Relaxed structures from a DFT study of vanadium on W's site beside an adatom of H in free-standing monolayer 2H-WSe2

They can include metastable forms and reference structures, such as a clean host or a free molecule. Learned potentials proposed many of the starting structures, and made any amorphous part.

A slab (HSe72VW35, charge +2), relaxed in r2SCAN+rVV10:
109
Lattice="19.7951 0 0 -9.8975 17.143 0 0 0 19" pbc="T T F"
Se 0.002 1.881 7.227
Se 3.305 1.907 7.195
Se 6.601 1.901 7.19
Se 9.893 1.906 7.189
Se 13.197 1.906 7.2
Se 16.492 1.91 7.193
Se -1.645 4.763 7.194
Se 1.651 4.756 7.196
Se 4.946 4.764 7.191
Se 8.251 4.764 7.186
Se 11.546 4.758 7.19
Se 14.839 4.765 7.193
Se -3.298 7.614 7.19
Se -0.003 7.62 7.189
Se 3.301 7.621 7.185
Se 6.598 7.613 7.189
Se 9.894 7.618 7.189
Se 13.2 7.621 7.187
Se -4.952 10.478 7.19
Se -1.646 10.478 7.186
Se 1.65 10.472 7.189
Se 4.946 10.473 7.192
Se 8.25 10.475 7.2
Se 11.548 10.468 7.193
Se -6.596 13.337 7.196
Se -3.298 13.33 7.188
Se -0.003 13.334 7.189
Se 3.305 13.336 7.201
Se 6.59 13.319 7.184
Se 9.9 13.324 7.192
Se -8.266 16.203 7.226
Se -4.953 16.194 7.196
Se -1.647 16.191 7.186
Se 1.647 16.189 7.192
Se 4.932 16.188 7.183
Se 8.289 16.214 7.322
W 3.3 0.008 8.868
W 9.897 0.001 8.858
W 16.4 0.035 8.874
V 0.109 0.06 8.885
W 1.657 2.853 8.868
W 4.956 2.859 8.86
W 8.244 2.863 8.857
W 11.54 2.854 8.859
W 14.853 2.866 8.866
W 18.138 2.866 8.87
W 0.004 5.719 8.86
W 3.299 5.724 8.858
W 6.601 5.707 8.857
W 9.9 5.714 8.856
W 13.19 5.721 8.858
W 16.493 5.709 8.86
W -4.946 8.572 8.856
W -1.652 8.577 8.856
W 1.651 8.565 8.856
W 4.95 8.568 8.857
W 8.243 8.567 8.859
W 11.549 8.561 8.858
W -3.297 11.423 8.856
W 0.003 11.429 8.856
W 3.295 11.424 8.859
W 6.589 11.423 8.865
W 9.909 11.427 8.866
W 13.192 11.428 8.86
W 8.234 14.185 8.874
W -4.94 14.285 8.86
W -1.653 14.29 8.856
W 1.643 14.283 8.859
W 4.963 14.293 8.867
W 11.548 14.275 8.87
W -3.291 17.137 8.858
W 3.292 17.138 8.865
Se 8.291 16.215 10.342
Se 0.008 1.907 10.523
Se 3.313 1.913 10.536
Se 6.604 1.901 10.526
Se 9.89 1.906 10.526
Se 13.19 1.91 10.527
Se 16.486 1.927 10.547
Se -1.646 4.774 10.532
Se 1.654 4.767 10.528
Se 4.949 4.767 10.525
Se 8.251 4.764 10.526
Se 11.545 4.76 10.525
Se 14.837 4.773 10.529
Se -3.298 7.618 10.524
Se -0.003 7.625 10.525
Se 3.301 7.622 10.528
Se 6.597 7.611 10.526
Se 9.895 7.616 10.526
Se 13.201 7.621 10.527
Se -4.949 10.476 10.524
Se -1.646 10.478 10.525
Se 1.647 10.471 10.525
Se 4.94 10.466 10.528
Se 8.249 10.467 10.527
Se 11.554 10.461 10.529
Se -6.587 13.331 10.531
Se -3.294 13.327 10.526
Se -0.006 13.332 10.525
Se 3.297 13.331 10.522
Se 9.912 13.31 10.548
Se -8.24 16.195 10.524
Se -4.942 16.191 10.527
Se -1.646 16.19 10.528
Se 1.638 16.186 10.528
Se 6.577 13.306 10.553
Se 4.915 16.183 10.555
H 8.165 16.143 11.817

A slab (HSe72VW35, charge +2, net moment 2 μB), relaxed in r2SCAN+rVV10:
109
Lattice="19.7951 0 0 -9.8975 17.143 0 0 0 19" pbc="T T F"
Se 3.293 1.898 7.81
Se 6.596 1.905 7.788
Se 9.899 1.904 7.775
Se 13.202 1.904 7.782
Se 16.508 1.898 7.799
Se -1.644 4.758 7.786
Se 1.651 4.757 7.79
Se 4.95 4.757 7.788
Se 8.249 4.761 7.778
Se 11.549 4.761 7.777
Se 14.85 4.758 7.782
Se -3.298 7.617 7.778
Se 0.002 7.615 7.782
Se 3.302 7.616 7.78
Se 6.601 7.618 7.778
Se 9.9 7.619 7.778
Se 13.198 7.619 7.775
Se -4.95 10.477 7.78
Se -1.649 10.476 7.775
Se 1.651 10.475 7.775
Se 4.953 10.476 7.78
Se 8.253 10.478 7.787
Se 11.546 10.478 7.788
Se -6.602 13.338 7.796
Se -3.303 13.336 7.786
Se 0 13.333 7.775
Se 3.303 13.333 7.781
Se 6.604 13.335 7.789
Se 9.901 13.342 7.808
Se -4.954 16.192 7.796
Se -1.65 16.191 7.78
Se 1.652 16.19 7.777
Se 4.954 16.188 7.785
Se 0.005 1.862 7.867
Se -8.276 16.208 7.877
Se 8.287 16.208 7.867
W 9.9 0.001 9.445
W 13.197 -0.002 9.449
W 8.254 2.857 9.448
W 11.547 2.856 9.445
W -3.298 5.715 9.45
W 6.603 5.716 9.448
W 9.9 5.713 9.444
W 13.198 5.716 9.445
W -4.948 8.569 9.445
W -1.649 8.573 9.445
W 1.653 8.573 9.446
W 4.952 8.57 9.446
W 8.249 8.568 9.448
W 11.551 8.567 9.448
W -3.296 11.425 9.447
W 0.001 11.428 9.443
W 3.299 11.425 9.446
W -1.645 14.285 9.447
W 1.648 14.284 9.445
W 3.327 0.006 9.488
W 6.605 0 9.456
W 16.473 0 9.473
W -1.661 2.876 9.474
W 1.665 2.875 9.48
W 4.952 2.857 9.464
W 14.85 2.855 9.455
W 0.002 5.715 9.456
W 3.302 5.716 9.454
W -6.595 11.424 9.456
W 6.598 11.425 9.453
W 9.899 11.427 9.463
W -4.947 14.285 9.463
W 4.95 14.284 9.455
W 8.24 14.264 9.479
W 11.556 14.26 9.488
V -9.889 17.139 9.523
Se 3.315 1.918 11.149
Se 6.612 1.907 11.122
Se 9.902 1.904 11.115
Se 13.192 1.905 11.116
Se 16.486 1.91 11.138
Se -0.003 1.959 11.129
Se -1.654 4.785 11.132
Se 1.657 4.786 11.136
Se 4.957 4.77 11.121
Se 8.253 4.762 11.114
Se 11.549 4.761 11.112
Se 14.844 4.766 11.116
Se -3.299 7.622 11.113
Se 0.001 7.627 11.115
Se 3.302 7.625 11.116
Se 6.6 7.618 11.116
Se 9.9 7.615 11.114
Se 13.2 7.616 11.115
Se -4.941 10.468 11.117
Se -1.646 10.476 11.114
Se 1.649 10.477 11.113
Se 4.946 10.471 11.116
Se 8.245 10.466 11.121
Se 11.551 10.464 11.122
Se -6.575 13.307 11.141
Se -3.288 13.327 11.118
Se 0.003 13.331 11.113
Se 3.293 13.329 11.114
Se 6.581 13.316 11.134
Se 9.893 13.314 11.148
Se -4.913 16.184 11.142
Se -1.638 16.188 11.117
Se 1.647 16.189 11.113
Se 4.927 16.183 11.131
Se 8.202 16.167 11.126
Se -8.147 16.133 11.178
H -9.655 17.019 11.225

A slab (HSe72VW35, charge +2, net moment 2 μB), relaxed in r2SCAN+rVV10:
109
Lattice="19.7951 0 0 -9.8975 17.143 0 0 0 19" pbc="T T F"
Se 0.007 1.88 7.229
Se 3.3 1.905 7.196
Se 6.599 1.905 7.19
Se 9.896 1.904 7.186
Se 13.194 1.905 7.198
Se 16.494 1.915 7.192
Se -1.648 4.761 7.192
Se 1.65 4.762 7.192
Se 4.949 4.762 7.19
Se 8.247 4.761 7.185
Se 11.545 4.762 7.189
Se 14.843 4.763 7.191
Se -3.3 7.618 7.189
Se 0 7.618 7.189
Se 3.297 7.619 7.185
Se 6.597 7.618 7.187
Se 9.897 7.617 7.188
Se 13.196 7.619 7.184
Se -4.95 10.476 7.189
Se -1.65 10.476 7.184
Se 1.648 10.476 7.186
Se 4.949 10.472 7.191
Se 8.247 10.474 7.199
Se 11.546 10.472 7.192
Se -6.599 13.335 7.193
Se -3.3 13.334 7.189
Se -0.001 13.333 7.186
Se 3.3 13.334 7.2
Se 6.589 13.322 7.181
Se 9.905 13.326 7.192
Se -8.266 16.209 7.228
Se -4.948 16.191 7.192
Se -1.651 16.189 7.185
Se 1.646 16.193 7.191
Se 4.934 16.188 7.18
Se 8.281 16.21 7.32
W 3.311 0.003 8.867
W 6.604 -0.001 8.857
W 9.891 0.001 8.856
W 16.399 0.039 8.873
V 0.097 0.055 8.887
W -1.654 2.867 8.869
W 1.659 2.866 8.867
W 4.95 2.858 8.859
W 8.25 2.858 8.855
W 11.54 2.858 8.858
W 14.847 2.864 8.864
W 0 5.715 8.859
W 3.301 5.72 8.857
W 6.6 5.715 8.855
W 9.893 5.712 8.855
W 13.194 5.719 8.856
W 16.494 5.714 8.859
W -1.649 8.575 8.855
W 1.651 8.573 8.855
W 4.946 8.566 8.856
W 8.246 8.564 8.858
W 11.55 8.567 8.856
W 14.842 8.569 8.855
W -3.296 11.428 8.855
W -0.003 11.427 8.854
W 3.298 11.42 8.858
W 6.59 11.43 8.864
W 9.903 11.426 8.864
W 13.195 11.427 8.859
W 8.234 14.183 8.873
W -8.243 14.278 8.869
W -4.948 14.285 8.859
W -1.648 14.286 8.855
W 1.642 14.289 8.858
W 4.958 14.291 8.865
W 3.297 17.135 8.864
Se 8.282 16.21 10.345
Se 0.013 1.908 10.521
Se 3.309 1.91 10.534
Se 6.603 1.906 10.524
Se 9.893 1.904 10.526
Se 13.186 1.909 10.525
Se 16.487 1.931 10.545
Se -1.649 4.773 10.532
Se 1.654 4.773 10.53
Se 4.952 4.765 10.524
Se 8.247 4.761 10.524
Se 11.543 4.764 10.523
Se 14.84 4.772 10.527
Se -3.3 7.622 10.522
Se 0 7.623 10.523
Se 3.297 7.62 10.526
Se 6.596 7.615 10.525
Se 9.898 7.615 10.524
Se 13.197 7.619 10.527
Se -4.946 10.474 10.522
Se -1.65 10.476 10.524
Se 1.646 10.475 10.524
Se 4.943 10.465 10.527
Se 8.246 10.465 10.525
Se 11.552 10.465 10.527
Se -6.589 13.328 10.532
Se -3.296 13.332 10.523
Se -0.003 13.33 10.524
Se 3.292 13.329 10.52
Se 9.916 13.312 10.546
Se -8.238 16.2 10.522
Se -4.937 16.189 10.53
Se -1.65 16.188 10.526
Se 1.637 16.191 10.526
Se 6.575 13.31 10.553
Se 4.917 16.182 10.554
H 8.147 16.132 11.82

A slab (HSe72VW35, charge +2), relaxed in r2SCAN+rVV10:
109
Lattice="19.7951 0 0 -9.8975 17.143 0 0 0 19" pbc="T T F"
Se 6.599 1.91 7.749
Se 1.647 4.771 7.746
Se 6.6 7.625 7.749
Se -4.947 10.474 7.747
Se -1.651 10.476 7.75
Se 1.653 10.481 7.749
Se -4.943 16.184 7.739
Se 0 1.865 7.826
Se 3.284 1.902 7.766
Se 9.905 1.904 7.752
Se 13.201 1.9 7.773
Se 16.502 1.896 7.816
Se -1.65 4.758 7.763
Se 4.951 4.76 7.752
Se 8.245 4.761 7.751
Se 11.55 4.762 7.756
Se 14.851 4.756 7.767
Se -3.298 7.621 7.754
Se 0.004 7.615 7.756
Se 3.298 7.618 7.755
Se 9.899 7.617 7.75
Se 13.194 7.617 7.751
Se 4.956 10.478 7.761
Se 8.241 10.477 7.76
Se 11.546 10.481 7.756
Se -6.607 13.337 7.757
Se -3.3 13.337 7.751
Se 0.007 13.332 7.751
Se 3.301 13.333 7.768
Se 6.604 13.346 7.784
Se 9.892 13.335 7.775
Se -8.283 16.217 7.815
Se -1.652 16.192 7.754
Se 1.655 16.194 7.764
Se 4.965 16.19 7.812
Se 8.272 16.208 7.841
W 6.589 0.007 9.417
W 9.894 0.002 9.422
W 13.185 0.002 9.449
W 1.657 2.901 9.437
W 4.945 2.853 9.42
W 8.255 2.853 9.418
W 11.544 2.86 9.429
W -3.295 5.725 9.43
W 0.002 5.708 9.428
W 3.301 5.708 9.421
W 6.597 5.723 9.417
W 9.894 5.713 9.418
W 13.198 5.717 9.424
W -1.647 8.573 9.419
W 1.651 8.582 9.419
W 4.95 8.567 9.421
W 8.251 8.567 9.421
W 11.546 8.573 9.419
W 14.842 8.571 9.418
W -6.588 11.426 9.421
W -3.301 11.431 9.416
W -0.001 11.426 9.418
W 3.3 11.421 9.427
W 6.598 11.431 9.438
W 9.892 11.416 9.43
W -4.953 14.289 9.42
W -1.643 14.281 9.417
W 1.644 14.287 9.429
W 11.548 14.279 9.437
W -6.557 17.13 9.428
W -1.642 2.88 9.455
W 14.831 2.864 9.45
W 4.941 14.267 9.454
W 8.256 14.271 9.464
W 6.605 17.137 9.505
V 9.884 17.134 9.466
Se 0.022 1.889 11.083
Se 3.3 1.904 11.089
Se 6.601 1.909 11.085
Se 9.894 1.904 11.093
Se 13.177 1.912 11.114
Se 16.493 1.988 11.127
Se -1.644 4.789 11.111
Se 1.655 4.785 11.109
Se 4.955 4.761 11.085
Se 8.244 4.761 11.083
Se 11.543 4.77 11.09
Se 14.841 4.785 11.101
Se -3.299 7.633 11.09
Se 0.004 7.624 11.086
Se 3.298 7.618 11.085
Se 6.6 7.62 11.09
Se 9.901 7.615 11.087
Se 13.193 7.623 11.088
Se -4.943 10.474 11.088
Se -1.653 10.478 11.085
Se 1.645 10.476 11.092
Se 4.947 10.465 11.095
Se 8.246 10.462 11.098
Se 11.555 10.472 11.088
Se -6.591 13.328 11.095
Se -3.297 13.335 11.083
Se -0.005 13.326 11.091
Se 3.277 13.313 11.104
Se 6.595 13.318 11.124
Se 9.92 13.301 11.112
Se 4.868 16.146 11.133
Se -8.237 16.209 11.074
Se -4.93 16.181 11.102
Se -1.657 16.19 11.082
Se 1.624 16.188 11.102
Se 8.425 16.132 11.166
H 6.876 16.905 11.261

A slab (HSe72VW35, charge +2, net moment 4 μB), relaxed in r2SCAN+rVV10:
109
Lattice="19.7951 0 0 -9.8975 17.143 0 0 0 19" pbc="T T F"
Se 16.487 1.91 7.649
Se 3.301 1.872 7.75
Se 6.594 1.903 7.717
Se 9.887 1.906 7.684
Se 13.182 1.91 7.671
Se 0.007 1.983 7.661
Se -1.657 4.805 7.66
Se 1.67 4.789 7.685
Se 4.952 4.753 7.708
Se 8.244 4.763 7.699
Se 11.54 4.766 7.683
Se 14.835 4.773 7.671
Se -3.302 7.634 7.679
Se 0.003 7.631 7.686
Se 3.308 7.623 7.698
Se 6.603 7.616 7.699
Se 9.895 7.622 7.699
Se 13.19 7.628 7.684
Se -4.951 10.479 7.703
Se -1.65 10.484 7.689
Se 1.651 10.476 7.688
Se 4.95 10.467 7.698
Se 8.258 10.478 7.708
Se 11.547 10.481 7.717
Se -6.584 13.332 7.735
Se -3.303 13.336 7.724
Se -0.006 13.33 7.689
Se 3.291 13.326 7.686
Se 6.585 13.302 7.685
Se 9.927 13.349 7.75
Se 8.184 16.146 7.661
Se -4.94 16.179 7.735
Se -1.652 16.191 7.703
Se 1.636 16.186 7.679
Se 4.908 16.176 7.66
Se -8.262 16.199 7.929
V 19.619 0.102 9.222
W 13.183 0.003 9.339
W -1.674 2.904 9.316
W 11.538 2.856 9.347
W 14.85 2.855 9.329
W 0.003 5.72 9.347
W 13.193 5.722 9.347
W 16.487 5.725 9.339
W 4.945 14.28 9.347
W 6.546 17.141 9.316
W 9.904 0.005 9.357
W 1.658 2.912 9.368
W 4.95 2.858 9.391
W 8.255 2.858 9.368
W 3.307 5.721 9.369
W 6.598 5.716 9.37
W 9.899 5.714 9.36
W -1.651 8.579 9.353
W 1.65 8.576 9.359
W 4.956 8.568 9.367
W 8.246 8.571 9.37
W 11.55 8.565 9.369
W 14.845 8.564 9.357
W -6.59 11.419 9.387
W -3.292 11.416 9.371
W 0.003 11.427 9.359
W 3.296 11.426 9.359
W 6.597 11.419 9.369
W 9.897 11.428 9.391
W -4.942 14.282 9.413
W -1.635 14.286 9.371
W 1.642 14.284 9.353
W 8.204 14.251 9.368
W -3.286 17.141 9.387
W -8.189 14.202 9.467
W -6.496 17.134 9.467
Se -0.018 1.922 10.955
Se 6.617 1.914 11.048
Se 9.908 1.906 11.029
Se 13.199 1.91 11.003
Se 16.496 1.905 10.987
Se -1.662 4.778 11.008
Se 1.647 4.798 11.039
Se 4.953 4.774 11.046
Se 8.255 4.765 11.033
Se 11.553 4.759 11.018
Se 14.843 4.758 11.003
Se -3.297 7.615 11.018
Se -0.004 7.623 11.019
Se 3.299 7.628 11.033
Se 6.601 7.618 11.04
Se 9.898 7.611 11.033
Se 13.201 7.61 11.029
Se -4.933 10.448 11.039
Se -1.639 10.469 11.032
Se 1.651 10.476 11.029
Se 4.941 10.472 11.033
Se 8.24 10.467 11.046
Se 11.548 10.456 11.048
Se -3.266 13.315 11.047
Se 0.012 13.328 11.032
Se 3.294 13.336 11.019
Se 6.566 13.318 11.039
Se -1.617 16.191 11.038
Se 1.654 16.191 11.018
Se 4.929 16.194 11.008
Se 8.225 16.198 10.954
Se 3.29 1.932 11.07
Se -6.534 13.255 11.108
Se 9.869 13.327 11.07
Se -4.849 16.175 11.108
H -9.205 16.747 11.183
Se -7.923 16.003 11.351

A slab (HSe72VW35, charge +2), relaxed in r2SCAN+rVV10:
109
Lattice="19.7951 0 0 -9.8975 17.143 0 0 0 19" pbc="T T F"
Se 3.295 1.9 7.807
Se 6.592 1.903 7.786
Se 9.896 1.909 7.775
Se 13.205 1.905 7.786
Se 16.501 1.898 7.808
Se 1.645 4.748 7.797
Se -1.644 4.751 7.795
Se 4.946 4.761 7.784
Se 8.251 4.76 7.775
Se 11.545 4.758 7.775
Se 14.847 4.761 7.784
Se -3.301 7.613 7.777
Se -0.001 7.616 7.781
Se 3.302 7.615 7.776
Se 6.596 7.614 7.773
Se 9.897 7.623 7.774
Se 13.201 7.616 7.772
Se -4.951 10.48 7.776
Se -1.645 10.474 7.772
Se 1.647 10.472 7.772
Se 4.949 10.48 7.776
Se 8.254 10.478 7.779
Se 11.543 10.476 7.779
Se -6.593 13.337 7.78
Se -3.304 13.333 7.779
Se -0.001 13.337 7.773
Se 3.305 13.335 7.78
Se 6.594 13.335 7.78
Se 9.896 13.352 7.798
Se -4.955 16.197 7.79
Se -1.647 16.191 7.776
Se 1.648 16.19 7.777
Se 4.951 16.196 7.788
Se -0.002 1.873 7.872
Se -8.286 16.211 7.868
Se 8.286 16.213 7.87
W 9.899 0.006 9.444
W 8.246 2.857 9.445
W 11.548 2.854 9.445
W 6.604 5.712 9.445
W 9.899 5.719 9.441
W 13.19 5.715 9.445
W -4.949 8.575 9.441
W -1.655 8.572 9.443
W 1.655 8.57 9.444
W 4.952 8.575 9.441
W 8.241 8.568 9.442
W 11.553 8.566 9.442
W -3.292 11.422 9.442
W 0.002 11.432 9.44
W 3.291 11.424 9.442
W 6.602 11.426 9.447
W 13.191 11.428 9.447
W -1.652 14.285 9.443
W 1.65 14.283 9.443
V 0.002 0.022 9.522
W 3.314 0.004 9.478
W 16.474 0 9.478
W 1.669 2.862 9.487
W 4.951 2.864 9.461
W 14.846 2.864 9.461
W 18.126 2.869 9.487
W -3.3 5.715 9.453
W 0.001 5.722 9.459
W 3.299 5.717 9.453
W 9.899 11.436 9.452
W -8.225 14.258 9.47
W -4.947 14.289 9.453
W 4.951 14.29 9.454
W 8.224 14.258 9.471
W -3.29 17.137 9.451
W 3.29 17.14 9.452
Se 3.325 1.908 11.148
Se 6.607 1.903 11.118
Se 9.896 1.908 11.113
Se 13.189 1.905 11.118
Se 16.472 1.906 11.147
Se -1.658 4.792 11.136
Se 1.659 4.789 11.135
Se 4.956 4.774 11.121
Se 8.254 4.763 11.112
Se 11.542 4.761 11.111
Se 14.837 4.774 11.121
Se -3.304 7.625 11.113
Se -0.001 7.634 11.115
Se 3.306 7.627 11.114
Se 6.597 7.617 11.111
Se 9.897 7.622 11.108
Se 13.2 7.619 11.111
Se -4.947 10.477 11.109
Se -1.644 10.477 11.11
Se 1.645 10.475 11.11
Se 4.945 10.476 11.109
Se 8.25 10.469 11.112
Se 11.547 10.467 11.113
Se -6.575 13.315 11.132
Se -3.294 13.326 11.112
Se -0.001 13.334 11.109
Se 3.295 13.328 11.111
Se 6.575 13.312 11.133
Se 9.896 13.326 11.133
Se -8.211 16.157 11.123
Se -4.927 16.186 11.131
Se -1.639 16.187 11.115
Se 1.64 16.185 11.114
Se 4.923 16.185 11.133
Se 8.209 16.158 11.124
H -0.019 0.3 11.229
Se -0.002 2.026 11.183

A slab (HSe72VW35, charge +1, net moment 1 μB), relaxed in r2SCAN+rVV10:
109
Lattice="19.7951 0 0 -9.8975 17.143 0 0 0 19" pbc="T T F"
Se 3.295 1.9 7.809
Se 6.594 1.904 7.79
Se 9.898 1.906 7.78
Se 13.203 1.905 7.79
Se 16.503 1.899 7.811
Se -1.646 4.752 7.799
Se 1.648 4.751 7.799
Se 4.948 4.76 7.788
Se 8.25 4.761 7.78
Se 11.548 4.76 7.78
Se 14.848 4.759 7.788
Se -3.299 7.615 7.781
Se 0.001 7.615 7.785
Se 3.301 7.616 7.781
Se 6.598 7.617 7.778
Se 9.898 7.621 7.779
Se 13.199 7.617 7.778
Se -4.95 10.478 7.78
Se -1.647 10.474 7.777
Se 1.649 10.474 7.777
Se 4.95 10.478 7.78
Se 8.253 10.479 7.785
Se 11.545 10.478 7.784
Se -6.596 13.337 7.787
Se -3.302 13.334 7.784
Se 0 13.335 7.778
Se 3.304 13.335 7.784
Se 6.597 13.336 7.787
Se 9.898 13.348 7.804
Se -4.954 16.194 7.795
Se -1.648 16.191 7.781
Se 1.65 16.191 7.781
Se 4.953 16.194 7.794
Se 0 1.87 7.873
Se -8.283 16.211 7.869
Se 8.283 16.212 7.87
W 9.899 0.002 9.447
W 8.249 2.857 9.448
W 11.547 2.856 9.448
W 6.603 5.714 9.448
W 9.899 5.716 9.445
W 13.194 5.715 9.448
W -4.949 8.573 9.445
W -1.652 8.572 9.446
W 1.653 8.571 9.446
W 4.951 8.573 9.445
W 8.245 8.569 9.445
W 11.551 8.569 9.445
W -3.294 11.425 9.445
W 0.001 11.43 9.443
W 3.295 11.425 9.445
W -1.649 14.285 9.446
W 1.649 14.285 9.446
V 0.001 0.014 9.52
W 3.317 0.004 9.48
W 16.476 0.002 9.481
W 1.668 2.866 9.487
W 4.951 2.861 9.463
W 14.846 2.861 9.464
W 18.129 2.868 9.487
W -3.301 5.717 9.455
W 0.001 5.719 9.461
W 3.303 5.718 9.455
W -6.599 11.428 9.451
W 6.599 11.427 9.45
W 9.899 11.431 9.456
W -8.23 14.263 9.475
W -4.947 14.285 9.457
W 4.95 14.286 9.457
W 8.23 14.262 9.475
W -3.292 17.139 9.454
W 3.293 17.14 9.455
Se 3.322 1.909 11.148
Se 6.608 1.904 11.12
Se 9.898 1.906 11.114
Se 13.189 1.905 11.12
Se 16.476 1.908 11.148
Se -1.658 4.79 11.136
Se 1.661 4.789 11.135
Se 4.957 4.772 11.122
Se 8.253 4.763 11.113
Se 11.544 4.763 11.113
Se 14.839 4.772 11.122
Se -3.302 7.626 11.115
Se 0.001 7.631 11.117
Se 3.304 7.627 11.115
Se 6.599 7.619 11.113
Se 9.898 7.62 11.11
Se 13.198 7.62 11.113
Se -4.945 10.474 11.112
Se -1.646 10.477 11.112
Se 1.647 10.476 11.112
Se 4.946 10.474 11.112
Se 8.248 10.469 11.115
Se 11.549 10.469 11.116
Se -6.577 13.315 11.133
Se -3.292 13.327 11.114
Se 0 13.332 11.111
Se 3.294 13.328 11.114
Se 6.579 13.314 11.134
Se 9.897 13.323 11.135
Se -8.207 16.159 11.126
Se -4.926 16.185 11.132
Se -1.641 16.187 11.116
Se 1.642 16.187 11.116
Se 4.926 16.183 11.134
Se 8.207 16.159 11.126
H -0.005 0.266 11.223
Se 0.001 2.016 11.176

A slab (HSe72VW35, charge +1, net moment 1 μB), relaxed in r2SCAN+rVV10:
109
Lattice="19.7951 0 0 -9.8975 17.143 0 0 0 19" pbc="T T F"
Se 0.007 1.88 7.231
Se 3.303 1.906 7.2
Se 6.6 1.903 7.194
Se 9.895 1.905 7.193
Se 13.197 1.905 7.204
Se 16.493 1.913 7.196
Se -1.646 4.762 7.198
Se 1.652 4.759 7.198
Se 4.948 4.762 7.195
Se 8.249 4.762 7.192
Se 11.547 4.76 7.194
Se 14.842 4.764 7.196
Se -3.298 7.616 7.194
Se 0 7.619 7.193
Se 3.3 7.619 7.191
Se 6.599 7.615 7.193
Se 9.896 7.617 7.193
Se 13.199 7.619 7.193
Se -4.95 10.477 7.194
Se -1.648 10.477 7.191
Se 1.65 10.474 7.192
Se 4.947 10.471 7.194
Se 8.249 10.474 7.204
Se 11.549 10.469 7.196
Se -6.598 13.337 7.201
Se -3.298 13.331 7.193
Se -0.002 13.333 7.192
Se 3.303 13.334 7.203
Se 6.591 13.32 7.186
Se 9.904 13.322 7.195
Se -8.265 16.207 7.23
Se -4.95 16.192 7.198
Se -1.649 16.19 7.192
Se 1.646 16.19 7.195
Se 4.934 16.187 7.185
Se 8.286 16.212 7.318
W 3.307 0.005 8.871
W 9.896 0.001 8.86
W 16.405 0.035 8.873
V 0.097 0.054 8.885
W -1.653 2.865 8.871
W 1.659 2.861 8.87
W 4.955 2.858 8.863
W 8.247 2.859 8.859
W 11.541 2.856 8.862
W 14.85 2.866 8.867
W 0.003 5.718 8.863
W 3.301 5.721 8.861
W 6.6 5.711 8.859
W 9.898 5.713 8.859
W 13.194 5.717 8.861
W 16.494 5.712 8.862
W -4.946 8.572 8.859
W -1.649 8.574 8.859
W 1.651 8.569 8.859
W 4.949 8.568 8.86
W 8.246 8.565 8.862
W 11.548 8.564 8.861
W -3.297 11.426 8.859
W 0.002 11.428 8.858
W 3.298 11.422 8.861
W 6.588 11.424 8.866
W 9.909 11.424 8.867
W 13.196 11.425 8.863
W 8.238 14.187 8.873
W -4.942 14.285 8.863
W -1.651 14.286 8.859
W 1.643 14.286 8.861
W 4.96 14.291 8.867
W 11.547 14.279 8.872
W -3.293 17.14 8.861
W 3.293 17.135 8.867
Se 8.287 16.212 10.341
Se 0.012 1.906 10.521
Se 3.312 1.911 10.536
Se 6.604 1.903 10.528
Se 9.893 1.905 10.527
Se 13.19 1.908 10.527
Se 16.488 1.927 10.545
Se -1.647 4.772 10.533
Se 1.655 4.769 10.531
Se 4.95 4.765 10.527
Se 8.25 4.762 10.527
Se 11.545 4.761 10.527
Se 14.84 4.772 10.531
Se -3.297 7.62 10.525
Se -0.001 7.623 10.527
Se 3.3 7.621 10.528
Se 6.598 7.613 10.527
Se 9.897 7.615 10.527
Se 13.199 7.62 10.527
Se -4.947 10.475 10.526
Se -1.647 10.477 10.525
Se 1.648 10.473 10.526
Se 4.941 10.466 10.53
Se 8.248 10.466 10.527
Se 11.554 10.463 10.531
Se -6.589 13.331 10.531
Se -3.295 13.329 10.528
Se -0.003 13.331 10.526
Se 3.296 13.33 10.522
Se 9.914 13.31 10.547
Se -8.24 16.199 10.523
Se -4.939 16.189 10.531
Se -1.648 16.189 10.528
Se 1.639 16.188 10.529
Se 6.579 13.309 10.551
Se 4.919 16.182 10.552
H 8.146 16.135 11.815
